Relaxed surfaces of Zr5N3 (C2/c)

Miller indices refer to the conventional cell with roughly a = 10.9 Å, b = 5.6 Å, c = 8.4 Å, beta = 110.9°. A slab's termination, or an adsorbate's site, needn't be the most stable one. Unless it was free, the lattice is the bulk crystal's, which may come from another functional.

A (100) slab with N2Zr6 beyond the crystal's formula (14 N and 26 Zr atoms), relaxed in r2SCAN:
40
Lattice="5.6508 0 0 0 8.3252 0 0 0 27.1832" pbc="T T F"
Zr 1.786 3.391 7.65
Zr 3.865 7.554 7.65
N 0.026 4.161 8.436
N 5.625 8.323 8.436
Zr 4.732 2.099 8.561
Zr 0.919 6.261 8.561
Zr 1.856 0.814 9.374
N 2.824 2.912 9.427
Zr 3.795 4.977 9.374
N 2.827 7.074 9.427
Zr 0.923 3.663 10.554
Zr 4.728 7.825 10.554
Zr 3.728 2.474 11.496
Zr 1.923 6.636 11.496
N 5.631 3.195 12.519
N 0.02 7.357 12.519
Zr 0.951 1.193 12.646
Zr 4.7 5.356 12.646
N 2.825 2.009 13.592
Zr 1.82 4.09 13.592
N 2.825 6.172 13.592
Zr 3.831 8.253 13.592
Zr 4.7 2.825 14.537
Zr 0.951 6.987 14.537
N 0.02 0.823 14.664
N 5.631 4.986 14.664
Zr 1.923 1.544 15.687
Zr 3.728 5.707 15.687
Zr 4.728 0.355 16.629
Zr 0.923 4.518 16.629
N 2.827 1.106 17.756
Zr 3.795 3.204 17.809
N 2.824 5.269 17.756
Zr 1.856 7.367 17.809
Zr 0.919 1.919 18.622
Zr 4.732 6.082 18.622
N 0.026 4.02 18.747
N 5.625 8.183 18.747
Zr 3.865 0.627 19.533
Zr 1.786 4.789 19.533

A (100) slab with N2Zr14 beyond the crystal's formula (20 N and 44 Zr atoms), relaxed in r2SCAN:
64
Lattice="8.3252 0 0 0 11.3017 0 0 0 26.2976" pbc="T T F"
Zr 8.05 4.645 7.733
Zr 3.904 6.663 7.732
Zr 2.621 3.741 8.611
Zr 6.779 7.557 8.62
Zr 6.693 1.995 8.662
Zr 2.535 9.314 8.67
N 3.331 5.585 9.468
N 7.494 5.713 9.479
Zr 1.333 6.58 9.646
Zr 1.251 0.967 9.696
Zr 5.494 4.723 9.656
Zr 5.419 10.336 9.696
N 2.13 2.818 10.508
N 6.295 8.483 10.515
Zr 4.25 1.85 10.624
N 6.288 2.854 10.62
Zr 0.053 3.806 10.587
Zr 4.22 7.496 10.591
N 2.13 8.454 10.612
Zr 0.086 9.456 10.63
Zr 2.971 4.72 11.527
Zr 7.138 6.579 11.538
N 0.852 0.046 11.627
Zr 7.07 0.949 11.56
N 0.954 5.673 11.646
Zr 2.915 10.358 11.563
N 5.025 11.255 11.617
N 5.1 5.635 11.66
Zr 1.681 1.925 12.629
Zr 5.845 9.365 12.625
Zr 5.841 3.729 12.67
Zr 1.679 7.589 12.652
Zr 4.637 0.887 13.645
Zr 0.475 4.748 13.628
Zr 4.635 6.551 13.669
Zr 0.472 10.413 13.673
N 1.216 2.841 14.638
N 5.362 2.803 14.651
Zr 7.571 7.527 14.737
N 5.465 8.431 14.671
N 1.291 8.523 14.681
Zr 3.401 9.42 14.734
Zr 7.503 1.897 14.759
Zr 3.345 3.756 14.771
N 4.186 0.022 15.685
Zr 2.096 0.981 15.706
Zr 6.263 4.67 15.71
N 0.028 5.623 15.677
Zr 2.066 6.627 15.674
Zr 6.231 10.322 15.668
N 4.186 5.658 15.789
N 0.021 11.295 15.782
Zr 0.822 3.754 16.641
Zr 5.065 7.509 16.601
Zr 0.897 9.442 16.602
Zr 4.983 1.897 16.652
N 7.147 2.764 16.818
N 2.985 2.892 16.83
Zr 7.948 6.481 17.635
Zr 3.781 10.464 17.627
Zr 7.863 0.919 17.678
Zr 3.695 4.735 17.687
Zr 2.413 1.813 18.566
Zr 6.592 3.831 18.565

A (100) slab with N2Zr8 beyond the crystal's formula (32 N and 58 Zr atoms), relaxed in r2SCAN:
90
Lattice="10.0619 0 0 3.7147 9.351 0 0 0 29.4743" pbc="T T F"
Zr 10.174 8.153 7.728
Zr 4.595 8.787 7.744
Zr 7.996 4.056 7.779
N 5.951 0.665 8.47
N 6.191 7.671 8.48
Zr 8.236 1.072 8.744
Zr 10.681 5.048 8.712
Zr 5.147 5.769 8.717
Zr 3.771 0.288 8.757
Zr 5.7 2.628 9.529
N 6.855 4.701 9.538
Zr 8.028 6.684 9.531
N 10.047 0.042 9.562
Zr 1.241 1.963 9.588
N 3.449 2.276 9.596
N 10.318 6.992 9.58
Zr 12.584 7.394 9.644
Zr 3.047 4.288 10.548
Zr 8.592 3.576 10.606
N 10.851 3.997 10.573
N 4.286 6.256 10.606
Zr 5.406 8.223 10.605
Zr 9.921 9 10.602
N 7.447 1.612 10.699
N 7.69 8.676 10.673
Zr 9.178 0.485 11.649
Zr 6.004 5.136 11.644
Zr 3.566 1.324 11.709
Zr 10.471 6.013 11.651
Zr 11.023 2.972 12.647
Zr 3.382 6.798 12.644
Zr 6.547 2.133 12.662
Zr 7.849 7.629 12.665
N 2.623 1.823 13.668
N 6.099 4.112 13.659
N 9.533 6.486 13.655
N 12.993 8.791 13.656
Zr 3.902 3.799 13.792
Zr 8.412 4.566 13.792
Zr 10.795 8.469 13.803
Zr 5.237 9.247 13.805
Zr 4.399 0.802 14.749
N 6.69 1.125 14.745
Zr 8.982 1.456 14.735
N 10.137 3.466 14.737
Zr 11.292 5.476 14.739
N 3.522 5.807 14.729
Zr 5.814 6.13 14.726
N 6.964 8.142 14.737
Zr 1.801 2.366 15.683
Zr 6.311 3.133 15.682
Zr 8.69 7.036 15.669
Zr 3.133 7.814 15.672
N 0.68 0.446 15.82
N 4.114 2.82 15.815
N 7.589 5.109 15.806
N 10.996 7.492 15.818
Zr 6.83 0.134 16.831
Zr 9.252 3.96 16.828
Zr 3.665 4.799 16.813
Zr 6.079 8.654 16.809
Zr 9.804 0.919 17.823
Zr 4.209 1.796 17.83
Zr 6.647 5.608 17.765
Zr 11.097 6.447 17.825
N 2.765 5.32 18.776
N 6.238 7.607 18.801
N 5.927 0.676 18.868
Zr 7.166 2.644 18.927
N 9.424 2.936 18.902
Zr 1.621 3.356 18.868
Zr 4.006 7.283 18.872
Zr 8.521 8.06 18.869
Zr 11.406 8.889 19.83
Zr 2.185 0.248 19.943
N 3.358 2.231 19.936
Zr 4.513 4.304 19.945
N 6.764 4.656 19.879
Zr 8.971 4.969 19.886
N 10.227 6.89 19.912
N 13.671 9.291 19.895
Zr 12.038 5.86 20.731
Zr 6.442 6.644 20.717
Zr 5.066 1.163 20.758
Zr 9.594 1.884 20.763
N 4.261 6.267 21.005
N 7.736 8.612 20.994
Zr 2.216 2.876 21.695
Zr 9.333 7.496 21.73
Zr 3.753 8.13 21.746

A (100) slab with N2Zr10 beyond the crystal's formula (32 N and 60 Zr atoms), relaxed in r2SCAN:
92
Lattice="10.0619 0 0 3.7147 9.351 0 0 0 29.4743" pbc="T T F"
Zr 3.223 3.27 7.722
Zr 10.182 8.111 7.723
Zr 4.624 8.798 7.717
Zr 7.901 4.072 7.763
N 6.221 7.694 8.435
N 5.991 0.617 8.481
Zr 3.788 0.237 8.724
Zr 8.234 1.064 8.749
Zr 5.135 5.736 8.71
Zr 10.684 4.99 8.756
N 10.042 0.039 9.538
Zr 5.721 2.645 9.517
Zr 8.027 6.663 9.519
Zr 1.185 1.991 9.613
N 3.454 2.271 9.576
N 6.842 4.677 9.551
N 10.329 6.999 9.565
Zr 12.593 7.399 9.633
Zr 8.586 3.571 10.609
Zr 3.03 4.315 10.564
N 4.266 6.239 10.611
Zr 5.405 8.213 10.576
Zr 9.92 8.998 10.611
N 7.437 1.602 10.694
N 10.816 3.989 10.655
N 7.691 8.674 10.667
Zr 9.186 0.48 11.641
Zr 6.011 5.149 11.649
Zr 3.563 1.336 11.652
Zr 10.453 6.027 11.655
Zr 6.546 2.137 12.658
Zr 11.021 2.97 12.662
Zr 3.376 6.807 12.652
Zr 7.839 7.619 12.654
N 2.635 1.813 13.656
N 6.098 4.117 13.663
N 9.522 6.491 13.661
N 12.992 8.792 13.651
Zr 3.905 3.797 13.8
Zr 8.408 4.564 13.804
Zr 10.792 8.47 13.805
Zr 5.238 9.242 13.801
Zr 4.398 0.8 14.735
N 6.692 1.126 14.741
Zr 8.982 1.457 14.736
N 10.137 3.466 14.737
Zr 11.293 5.475 14.738
N 3.52 5.806 14.733
Zr 5.815 6.132 14.739
N 6.964 8.142 14.737
Zr 1.805 2.368 15.67
Zr 6.308 3.135 15.674
Zr 8.69 7.041 15.673
Zr 3.136 7.813 15.669
N 0.691 0.441 15.813
N 4.115 2.815 15.812
N 7.577 5.119 15.819
N 10.997 7.491 15.824
Zr 6.837 0.125 16.822
Zr 9.253 3.962 16.812
Zr 3.667 4.795 16.817
Zr 6.089 8.664 16.821
Zr 9.821 0.905 17.819
Zr 4.202 1.783 17.825
Zr 6.649 5.596 17.823
Zr 11.088 6.452 17.833
N 9.458 2.943 18.819
N 2.775 5.33 18.78
N 6.237 7.609 18.808
N 5.947 0.693 18.863
Zr 7.182 2.617 18.91
Zr 1.627 3.361 18.865
Zr 4.007 7.285 18.864
Zr 8.522 8.07 18.899
Zr 11.396 8.884 19.841
N 3.371 2.255 19.923
N 6.759 4.661 19.898
Zr 9.028 4.941 19.861
N 10.233 6.893 19.936
N 13.66 9.284 19.91
Zr 2.185 0.269 19.955
Zr 4.492 4.287 19.958
Zr 9.591 1.942 20.718
Zr 12.041 5.868 20.725
Zr 5.078 1.196 20.764
Zr 6.425 6.695 20.751
N 4.222 6.315 20.994
N 7.706 8.59 21.04
Zr 2.312 2.86 21.711
Zr 6.99 3.662 21.753
Zr 9.303 7.485 21.757
Zr 3.745 8.172 21.751

A (100) slab with NZr3 beyond the crystal's formula (34 N and 58 Zr atoms), relaxed in r2SCAN:
92
Lattice="8.3252 0 0 0 11.3017 0 0 0 29.4743" pbc="T T F"
Zr 0.43 4.643 7.726
Zr 4.684 6.672 7.722
Zr 0.481 10.267 7.716
N 1.184 2.816 8.429
N 1.146 8.507 8.487
N 5.304 8.501 8.456
Zr 7.528 1.911 8.726
Zr 3.281 3.832 8.721
Zr 7.451 7.594 8.742
Zr 3.311 9.445 8.764
Zr 2.105 0.988 9.528
Zr 2.077 6.696 9.524
Zr 6.194 10.301 9.522
N 8.324 0.033 9.57
Zr 6.288 4.7 9.607
N 4.156 5.632 9.554
N 0.008 5.716 9.554
N 4.126 11.258 9.601
Zr 4.941 1.84 10.539
N 7.079 2.781 10.624
N 2.942 2.858 10.615
Zr 0.804 3.775 10.577
Zr 4.952 7.525 10.595
Zr 0.778 9.463 10.602
N 2.926 8.52 10.677
N 7.101 8.467 10.673
Zr 3.719 4.758 11.644
Zr 7.865 0.887 11.654
Zr 7.87 6.548 11.668
Zr 3.701 10.394 11.712
Zr 2.461 1.925 12.629
Zr 6.628 3.722 12.642
Zr 2.458 7.564 12.665
Zr 6.621 9.39 12.666
N 3.193 0.028 13.664
N 7.359 5.622 13.654
N 3.206 5.67 13.656
N 7.358 11.274 13.66
Zr 5.36 0.951 13.787
Zr 1.205 4.706 13.792
Zr 5.364 6.601 13.8
Zr 1.2 10.347 13.812
Zr 8.252 1.807 14.724
N 2.012 2.83 14.721
N 6.174 2.825 14.729
Zr 4.094 3.846 14.733
Zr 8.249 7.456 14.742
N 6.169 8.476 14.745
N 2.006 8.471 14.753
Zr 4.091 9.494 14.75
Zr 2.818 0.954 15.663
Zr 6.979 4.701 15.674
Zr 2.813 6.595 15.682
Zr 6.983 10.351 15.687
N 4.985 0.027 15.814
N 0.812 5.632 15.818
N 4.984 5.679 15.82
N 0.825 11.273 15.81
Zr 5.723 1.911 16.808
Zr 1.56 3.738 16.809
Zr 5.715 7.58 16.832
Zr 1.557 9.377 16.845
Zr 0.317 0.907 17.762
Zr 4.473 4.754 17.806
Zr 0.299 6.544 17.83
Zr 4.478 10.414 17.82
N 1.092 2.782 18.797
N 5.242 2.835 18.801
N 5.264 8.52 18.85
Zr 3.24 1.839 18.873
Zr 7.391 3.776 18.879
Zr 3.213 7.527 18.897
N 1.076 8.444 18.859
Zr 7.402 9.462 18.935
N 8.217 0.043 19.873
N 4.01 5.586 19.92
N 8.188 5.67 19.921
Zr 6.056 6.602 19.867
Zr 1.913 10.313 19.946
N 4.019 11.269 19.905
Zr 6.149 1.001 19.952
Zr 1.941 4.606 19.951
Zr 0.707 1.857 20.71
Zr 4.892 3.708 20.732
Zr 4.815 9.391 20.748
Zr 0.737 7.47 20.753
N 2.872 2.795 20.987
N 7.039 2.801 21.018
N 2.833 8.485 21.045
Zr 3.588 6.658 21.748
Zr 3.537 1.035 21.759
Zr 7.66 4.63 21.752

A (100) slab with Zr8 beyond the crystal's formula (30 N and 58 Zr atoms), relaxed in r2SCAN:
88
Lattice="8.3252 0 0 0 11.3017 0 0 0 29.4743" pbc="T T F"
Zr 4.615 6.656 7.735
Zr 0.41 4.78 7.752
Zr 0.474 10.307 7.785
N 5.295 8.491 8.458
Zr 3.318 3.807 8.709
Zr 7.394 7.583 8.727
Zr 7.459 1.87 8.754
Zr 3.312 9.443 8.77
Zr 6.179 10.286 9.543
N 8.293 0.022 9.585
Zr 2.102 0.882 9.649
Zr 6.271 4.675 9.629
N 4.159 5.61 9.564
N 8.319 5.73 9.567
Zr 2.088 6.613 9.62
N 4.118 11.241 9.611
Zr 4.93 1.827 10.544
N 2.882 2.841 10.558
N 7.033 2.779 10.637
Zr 0.79 3.761 10.564
Zr 4.913 7.523 10.591
Zr 0.762 9.43 10.625
N 7.034 8.448 10.698
N 2.865 8.513 10.661
Zr 7.833 0.892 11.637
Zr 3.71 4.743 11.63
Zr 7.849 6.554 11.637
Zr 3.692 10.386 11.723
Zr 2.462 1.915 12.636
Zr 6.619 3.729 12.646
Zr 2.465 7.55 12.684
Zr 6.602 9.392 12.663
N 7.361 5.634 13.65
N 3.191 0.031 13.668
N 3.21 5.664 13.657
N 7.361 11.282 13.658
Zr 5.361 0.951 13.799
Zr 1.202 4.711 13.782
Zr 5.36 6.595 13.812
Zr 1.192 10.352 13.81
Zr 8.256 1.815 14.715
N 2.014 2.832 14.716
N 6.178 2.828 14.725
Zr 4.09 3.84 14.743
Zr 8.253 7.462 14.732
N 6.165 8.474 14.749
N 2.004 8.47 14.758
Zr 4.088 9.487 14.76
Zr 2.826 0.95 15.665
Zr 6.983 4.707 15.662
Zr 2.816 6.59 15.693
Zr 6.982 10.35 15.675
N 4.982 0.019 15.817
N 0.808 5.637 15.817
N 4.982 5.667 15.825
N 0.827 11.271 15.807
Zr 5.741 1.91 16.812
Zr 1.553 3.752 16.791
Zr 5.724 7.573 16.829
Zr 1.556 9.387 16.838
Zr 0.326 0.916 17.751
Zr 4.494 4.747 17.837
Zr 0.308 6.558 17.844
Zr 4.51 10.41 17.837
Zr 3.256 1.871 18.849
N 1.153 2.789 18.813
N 5.309 2.854 18.776
N 5.31 8.523 18.838
Zr 7.431 3.779 18.883
Zr 3.228 7.541 18.91
N 1.136 8.461 18.916
Zr 7.413 9.474 18.931
Zr 6.072 6.627 19.845
Zr 1.916 10.42 19.826
N 8.225 0.061 19.863
Zr 6.164 1.015 19.931
Zr 1.93 4.688 19.855
N 4.024 5.571 19.908
N 8.184 5.692 19.91
N 4.051 11.28 19.89
Zr 0.706 1.859 20.705
Zr 4.949 3.719 20.748
Zr 4.884 9.431 20.721
Zr 0.7 7.494 20.765
N 7.048 2.81 21.017
Zr 3.544 0.994 21.69
Zr 7.728 4.646 21.739
Zr 3.608 6.522 21.722

A (100) slab (12 N and 20 Zr atoms), relaxed in r2SCAN:
32
Lattice="5.6508 0 0 0 8.3252 0 0 0 24.3199" pbc="T T F"
Zr 1.028 0.464 7.708
Zr 4.623 4.627 7.708
N 2.803 1.144 8.452
N 2.848 5.306 8.452
Zr 1.9 3.288 8.732
Zr 3.751 7.451 8.732
Zr 4.623 2.067 9.525
Zr 1.028 6.23 9.525
N 0.036 4.147 9.553
N 5.615 8.309 9.553
Zr 1.86 0.795 10.594
Zr 3.791 4.957 10.594
N 2.787 2.941 10.664
N 2.863 7.104 10.664
Zr 0.9 3.73 11.66
Zr 4.751 7.893 11.66
Zr 3.726 2.441 12.66
Zr 1.925 6.604 12.66
Zr 0.966 1.214 13.726
N 5.613 3.23 13.656
Zr 4.685 5.377 13.726
N 0.038 7.393 13.656
N 2.861 2.025 14.767
Zr 1.798 4.104 14.795
N 2.79 6.188 14.767
Zr 3.853 8.267 14.795
Zr 4.726 2.883 15.588
Zr 0.925 7.046 15.588
N 0.023 0.865 15.868
N 5.628 5.028 15.868
Zr 1.798 1.545 16.612
Zr 3.853 5.707 16.612

A (100) slab with Zr10 beyond the crystal's formula (30 N and 60 Zr atoms), relaxed in r2SCAN:
90
Lattice="8.3252 0 0 0 11.3017 0 0 0 29.4743" pbc="T T F"
Zr 4.534 0.912 7.746
Zr 0.428 4.766 7.743
Zr 4.591 6.616 7.728
Zr 0.465 10.397 7.75
N 5.304 8.425 8.461
Zr 7.432 1.86 8.736
Zr 7.409 7.562 8.72
Zr 3.303 9.394 8.736
Zr 3.273 3.752 8.752
Zr 6.223 10.267 9.531
N 8.279 0.029 9.575
Zr 2.082 0.944 9.626
Zr 6.262 4.681 9.619
N 4.17 5.608 9.561
N 8.316 5.71 9.564
Zr 2.091 6.585 9.628
N 4.134 11.243 9.591
Zr 4.915 1.867 10.586
N 6.994 2.771 10.639
Zr 0.754 3.763 10.581
Zr 4.925 7.525 10.594
Zr 0.775 9.429 10.601
N 2.834 2.856 10.658
N 7.046 8.439 10.68
N 2.873 8.513 10.651
Zr 7.84 0.887 11.638
Zr 3.701 4.761 11.64
Zr 7.852 6.551 11.632
Zr 3.709 10.401 11.66
Zr 2.449 1.907 12.665
Zr 6.61 3.737 12.657
Zr 2.456 7.551 12.67
Zr 6.607 9.396 12.651
N 3.195 0.019 13.661
N 7.365 5.636 13.651
N 3.205 5.669 13.656
N 7.359 11.285 13.658
Zr 5.357 0.946 13.806
Zr 1.193 4.71 13.8
Zr 5.363 6.595 13.807
Zr 1.194 10.357 13.799
Zr 8.251 1.811 14.728
N 2.005 2.827 14.734
N 6.17 2.825 14.736
Zr 4.088 3.837 14.742
Zr 8.255 7.465 14.733
N 2.013 8.475 14.741
N 6.173 8.477 14.738
Zr 4.092 9.49 14.746
Zr 2.824 0.945 15.675
Zr 6.98 4.706 15.667
Zr 2.825 6.592 15.674
Zr 6.986 10.355 15.668
N 4.984 0.016 15.816
N 0.813 5.633 15.818
N 4.978 5.666 15.823
N 0.823 11.283 15.813
Zr 5.736 1.905 16.824
Zr 1.562 3.751 16.805
Zr 5.733 7.565 16.817
Zr 1.569 9.395 16.809
Zr 0.309 0.9 17.814
Zr 4.491 4.751 17.843
Zr 0.317 6.54 17.834
Zr 4.503 10.415 17.836
N 1.145 2.789 18.823
N 5.297 2.862 18.794
N 1.184 8.446 18.816
N 5.349 8.531 18.835
Zr 3.243 1.873 18.873
Zr 7.418 3.777 18.88
Zr 3.264 7.539 18.893
Zr 7.428 9.435 18.888
Zr 1.927 4.717 19.846
Zr 1.936 10.358 19.848
N 8.209 0.059 19.883
Zr 6.12 1.035 19.943
N 4.027 5.591 19.91
N 8.173 5.694 19.913
Zr 6.081 6.62 19.855
N 4.064 11.272 19.899
Zr 0.715 1.908 20.738
Zr 0.745 7.549 20.722
Zr 4.911 9.441 20.738
Zr 4.934 3.74 20.754
N 7.039 2.877 21.014
Zr 3.553 0.905 21.725
Zr 7.752 4.686 21.746
Zr 3.59 6.535 21.731
Zr 7.809 10.389 21.728

A (100) slab with N2Zr10 beyond the crystal's formula (14 N and 30 Zr atoms), relaxed in r2SCAN:
44
Lattice="5.6508 0 0 0 8.3252 0 0 0 29.4743" pbc="T T F"
Zr 0.855 0.419 7.748
Zr 4.796 4.582 7.748
Zr 1.898 3.27 8.741
Zr 3.753 7.433 8.741
Zr 4.701 2.094 9.632
N 0.06 4.147 9.586
Zr 0.95 6.257 9.632
N 5.591 8.309 9.586
Zr 1.874 0.753 10.589
Zr 3.777 4.916 10.589
N 2.79 2.828 10.655
N 2.861 6.99 10.655
Zr 0.901 3.686 11.635
Zr 4.75 7.849 11.635
Zr 3.751 2.447 12.668
Zr 1.9 6.61 12.668
N 5.637 3.2 13.656
N 0.014 7.363 13.656
Zr 0.941 1.193 13.803
Zr 4.71 5.356 13.803
N 2.825 2.009 14.737
Zr 1.815 4.09 14.737
N 2.825 6.172 14.737
Zr 3.836 8.253 14.737
Zr 4.71 2.825 15.671
Zr 0.941 6.987 15.671
N 0.014 0.818 15.818
N 5.637 4.98 15.818
Zr 1.9 1.571 16.807
Zr 3.751 5.733 16.807
Zr 4.75 0.332 17.839
Zr 0.901 4.494 17.839
N 2.861 1.19 18.819
N 2.79 5.353 18.819
Zr 3.777 3.265 18.885
Zr 1.874 7.427 18.885
Zr 0.95 1.924 19.842
Zr 4.701 6.086 19.842
N 0.06 4.034 19.888
N 5.591 8.196 19.888
Zr 3.753 0.748 20.733
Zr 1.898 4.911 20.733
Zr 4.796 3.599 21.726
Zr 0.855 7.761 21.726

A (100) slab with Zr14 beyond the crystal's formula (30 N and 64 Zr atoms), relaxed in r2SCAN:
94
Lattice="8.3252 0 0 0 11.3017 0 0 0 31.4519" pbc="T T F"
Zr 3.889 6.634 7.719
Zr 8.042 4.56 7.753
Zr 2.628 3.735 8.613
Zr 6.782 7.574 8.608
Zr 6.668 1.99 8.693
Zr 2.528 9.307 8.664
N 7.515 5.736 9.445
N 3.313 5.595 9.484
Zr 5.504 4.794 9.58
Zr 1.327 6.577 9.645
Zr 1.229 0.972 9.688
Zr 5.41 10.341 9.699
N 2.125 2.814 10.517
N 6.285 8.488 10.504
Zr 4.203 1.787 10.631
Zr 0.101 3.835 10.568
Zr 4.214 7.495 10.582
N 2.116 8.439 10.616
Zr 0.074 9.461 10.62
Zr 2.988 4.705 11.52
Zr 7.117 6.569 11.519
N 0.852 0.054 11.62
Zr 7.061 0.886 11.6
N 5.1 5.63 11.638
Zr 2.895 10.342 11.566
N 4.988 11.222 11.638
N 0.939 5.672 11.666
Zr 1.686 1.924 12.623
Zr 5.849 9.361 12.612
Zr 5.799 3.747 12.686
Zr 1.674 7.573 12.662
Zr 4.592 0.909 13.638
Zr 0.465 4.744 13.65
Zr 4.61 6.554 13.64
Zr 0.451 10.401 13.643
N 1.199 2.846 14.643
N 5.351 2.795 14.642
N 5.36 8.455 14.639
N 1.187 8.497 14.65
Zr 7.516 1.889 14.783
Zr 3.353 3.78 14.796
Zr 7.516 7.527 14.794
Zr 3.353 9.414 14.791
N 0.005 0.009 15.726
Zr 2.086 1.014 15.725
Zr 6.239 4.636 15.727
N 8.32 5.642 15.725
N 4.152 5.661 15.737
Zr 2.076 6.666 15.743
Zr 6.249 10.286 15.709
N 4.173 11.292 15.715
Zr 4.972 1.871 16.656
Zr 0.809 3.762 16.669
Zr 4.973 7.538 16.661
Zr 0.809 9.425 16.657
N 7.126 2.805 16.809
N 2.974 2.856 16.81
N 2.965 8.497 16.813
N 7.138 8.456 16.802
Zr 7.86 0.907 17.802
Zr 3.733 4.742 17.814
Zr 7.875 6.552 17.809
Zr 3.715 10.399 17.812
Zr 2.526 1.904 18.766
Zr 6.639 3.727 18.829
Zr 2.476 7.592 18.84
Zr 6.651 9.379 18.79
N 3.225 0.021 19.814
N 7.473 5.597 19.832
N 3.337 5.731 19.814
N 7.387 11.281 19.786
Zr 5.337 0.946 19.932
Zr 1.264 4.765 19.852
Zr 5.43 6.611 19.886
Zr 1.208 10.384 19.933
Zr 4.122 3.864 20.82
Zr 8.251 7.492 20.832
N 6.21 8.514 20.836
Zr 8.224 1.816 20.884
N 6.2 2.836 20.935
N 2.041 8.465 20.948
Zr 4.111 9.457 20.87
Zr 7.096 4.679 21.764
Zr 2.915 6.611 21.753
Zr 6.998 10.376 21.807
Zr 2.822 0.857 21.872
N 5.012 0.056 21.968
N 0.81 11.217 22.007
Zr 5.697 1.916 22.839
Zr 1.657 3.661 22.759
Zr 5.797 7.646 22.788
Zr 1.543 9.379 22.844
Zr 0.283 1.091 23.699
Zr 4.437 10.319 23.733

A (100) slab with NZr9 beyond the crystal's formula (10 N and 24 Zr atoms), relaxed in r2SCAN:
34
Lattice="5.6508 0 0 0 8.3252 0 0 0 26.2976" pbc="T T F"
Zr 4.764 3.968 7.705
Zr 0.733 7.892 7.811
Zr 1.91 2.512 8.628
Zr 3.616 6.798 8.602
N 0.057 3.347 9.452
Zr 4.707 1.337 9.615
Zr 1.051 5.45 9.665
Zr 1.889 0.04 10.642
N 2.817 2.121 10.573
Zr 3.873 4.225 10.568
N 2.893 6.258 10.622
Zr 0.931 2.945 11.521
N 5.636 0.912 11.595
Zr 4.751 7.121 11.578
N 0.054 5.079 11.665
Zr 3.718 1.698 12.638
Zr 1.934 5.824 12.634
Zr 0.891 0.492 13.664
Zr 4.758 4.618 13.659
N 2.771 1.237 14.632
N 2.84 5.404 14.703
Zr 3.725 7.521 14.72
Zr 1.894 3.371 14.776
N 5.583 0.058 15.675
Zr 4.604 2.091 15.729
N 0.008 4.195 15.725
Zr 0.936 6.276 15.656
Zr 1.775 0.866 16.632
Zr 3.769 4.979 16.682
N 2.768 2.969 16.845
Zr 0.915 3.805 17.669
Zr 4.86 7.844 17.695
Zr 2.092 6.75 18.487
Zr 3.713 2.348 18.593

A (100) slab with N2Zr20 beyond the crystal's formula (26 N and 60 Zr atoms), relaxed in r2SCAN:
86
Lattice="5.6508 0 0 0 16.6504 0 0 0 29.4743" pbc="T T F"
Zr 4.768 4.567 7.739
Zr 0.866 8.755 7.739
Zr 0.786 0.335 7.797
Zr 4.811 12.971 7.757
Zr 1.869 3.233 8.735
Zr 3.76 7.43 8.73
Zr 1.891 11.619 8.736
Zr 3.661 15.814 8.687
Zr 4.649 2.076 9.555
N 0.053 4.131 9.583
Zr 0.953 6.247 9.616
N 5.599 8.308 9.574
Zr 4.701 10.421 9.62
N 0.047 12.473 9.594
Zr 1.02 14.556 9.671
Zr 1.955 0.725 10.646
Zr 3.77 4.901 10.576
N 2.864 6.985 10.64
Zr 1.88 9.08 10.579
N 2.794 11.159 10.644
Zr 3.8 13.25 10.597
N 2.774 2.829 10.662
N 2.896 15.302 10.69
Zr 0.89 3.683 11.626
Zr 4.751 7.851 11.619
Zr 0.906 12.004 11.634
Zr 4.744 16.146 11.682
Zr 3.747 2.452 12.664
Zr 1.894 6.606 12.653
Zr 3.753 10.778 12.664
Zr 1.91 14.923 12.683
N 0.01 7.365 13.642
N 5.636 3.196 13.655
N 5.64 11.527 13.658
N 0.025 15.682 13.672
Zr 0.938 1.191 13.809
Zr 4.708 5.354 13.79
Zr 0.943 9.52 13.798
Zr 4.709 13.681 13.817
N 2.825 2.009 14.737
Zr 1.814 4.092 14.73
N 2.825 6.175 14.707
Zr 3.835 8.258 14.724
N 2.825 10.334 14.737
Zr 1.816 12.41 14.75
Zr 3.837 16.576 14.745
N 2.826 14.493 14.767
Zr 4.713 2.827 15.665
Zr 0.942 6.987 15.657
Zr 4.708 11.149 15.676
Zr 0.943 15.314 15.684
N 0.014 0.822 15.82
N 5.626 4.986 15.803
N 0.011 9.141 15.816
N 5.641 13.303 15.832
Zr 1.903 1.566 16.81
Zr 3.74 5.745 16.791
Zr 1.897 9.89 16.81
Zr 3.757 14.063 16.821
Zr 4.761 0.335 17.848
Zr 0.907 4.522 17.792
Zr 4.745 8.664 17.841
Zr 0.9 12.817 17.856
N 2.877 1.189 18.812
Zr 3.696 3.293 18.828
N 2.755 5.367 18.784
N 2.857 9.509 18.83
N 2.787 13.683 18.834
Zr 1.851 7.418 18.878
Zr 3.771 11.588 18.895
Zr 1.881 15.767 18.899
Zr 4.631 6.113 19.803
Zr 1.002 1.942 19.919
N 5.603 8.195 19.881
Zr 0.95 10.247 19.854
N 0.052 12.361 19.901
Zr 4.698 14.421 19.859
N 5.598 16.537 19.892
Zr 3.781 0.785 20.739
Zr 3.76 9.049 20.738
Zr 1.89 13.238 20.744
Zr 1.99 4.854 20.788
Zr 4.865 3.683 21.678
Zr 0.84 7.697 21.717
Zr 4.785 11.913 21.736
Zr 0.883 16.102 21.736
